Relaxed crystal structures

Ni3Pd3Si2B (P-62m), relaxed in r2SCAN:
{"group": "P-62m", "cell": {"a": 6.074, "c": 3.279}, "sites": [["Ni", "3f", 0.2386, 0, 0], ["Pd", "3g", 0.6073, 0, 0.5], ["Si", "2c", "1/3", "2/3", 0], ["B", "1b", 0, 0, 0.5]]}

NiPtSi (Pnma), no spin, relaxed in r2SCAN:
{"group": "Pnma", "cell": {"a": 6.197, "b": 3.538, "c": 6.89}, "sites": [["Pt", "4c", 0.0474, 0.25, 0.6632], ["Ni", "4c", 0.1285, 0.25, 0.0659], ["Si", "4c", 0.2635, 0.25, 0.3678]]}

NiPt3Si2 (P-62m), relaxed in r2SCAN:
{"group": "P-62m", "cell": {"a": 6.378, "c": 6.941}, "sites": [["Ni", "3f", 0.2655, 0, 0], ["Pt", "3g", 0.2714, 0, 0.5], ["Pt", "6i", 0.6135, 0, 0.2273], ["Si", "2c", "1/3", "2/3", 0], ["Si", "2d", "1/3", "2/3", 0.5], ["Si", "2e", 0, 0, 0.2337]]}

Ni3Pt3Ge2Si (P-62m), no spin, relaxed in r2SCAN:
{"group": "P-62m", "cell": {"a": 6.25, "c": 3.522}, "sites": [["Ni", "3f", 0.2509, 0, 0], ["Pt", "3g", 0.6168, 0, 0.5], ["Ge", "2c", "1/3", "2/3", 0], ["Si", "1b", 0, 0, 0.5]]}

Ni3Pt3GeSi2 (P-62m), relaxed in r2SCAN:
{"group": "P-62m", "cell": {"a": 6.204, "c": 6.972}, "sites": [["Ni", "3f", 0.2593, 0, 0], ["Ni", "3g", 0.2498, 0, 0.5], ["Pt", "6i", 0.6118, 0, 0.24], ["Si", "2c", "1/3", "2/3", 0], ["Ge", "2d", "1/3", "2/3", 0.5], ["Si", "2e", 0, 0, 0.2476]]}

Ni3Pt3GeSi2 (P-62m), no spin, relaxed in r2SCAN:
{"group": "P-62m", "cell": {"a": 6.28, "c": 3.4}, "sites": [["Ni", "3f", 0.2705, 0, 0], ["Pt", "3g", 0.604, 0, 0.5], ["Si", "2c", "1/3", "2/3", 0], ["Ge", "1b", 0, 0, 0.5]]}

Ni2Si (P-62m), relaxed in r2SCAN:
{"group": "P-62m", "cell": {"a": 6.357, "c": 2.757}, "sites": [["Ni", "3f", 0.286, 0, 0], ["Ni", "3g", 0.6236, 0, 0.5], ["Si", "2c", "1/3", "2/3", 0], ["Si", "1b", 0, 0, 0.5]]}

Ni3PtSi2 (P-62m), no spin, relaxed in r2SCAN:
{"group": "P-62m", "cell": {"a": 6.306, "c": 6.108}, "sites": [["Pt", "3f", 0.6183, 0, 0], ["Ni", "3g", 0.618, 0, 0.5], ["Ni", "6i", 0.2766, 0, 0.2698], ["Si", "4h", "1/3", "2/3", 0.2703], ["Si", "1a", 0, 0, 0], ["Si", "1b", 0, 0, 0.5]]}

Ni2RhPtSi2 (P-62m), relaxed in r2SCAN:
{"group": "P-62m", "cell": {"a": 6.009, "c": 7.081}, "sites": [["Pt", "3f", 0.6037, 0, 0], ["Rh", "3g", 0.5975, 0, 0.5], ["Ni", "6i", 0.2528, 0, 0.2499], ["Si", "4h", "1/3", "2/3", 0.2556], ["Si", "1a", 0, 0, 0], ["Si", "1b", 0, 0, 0.5]]}
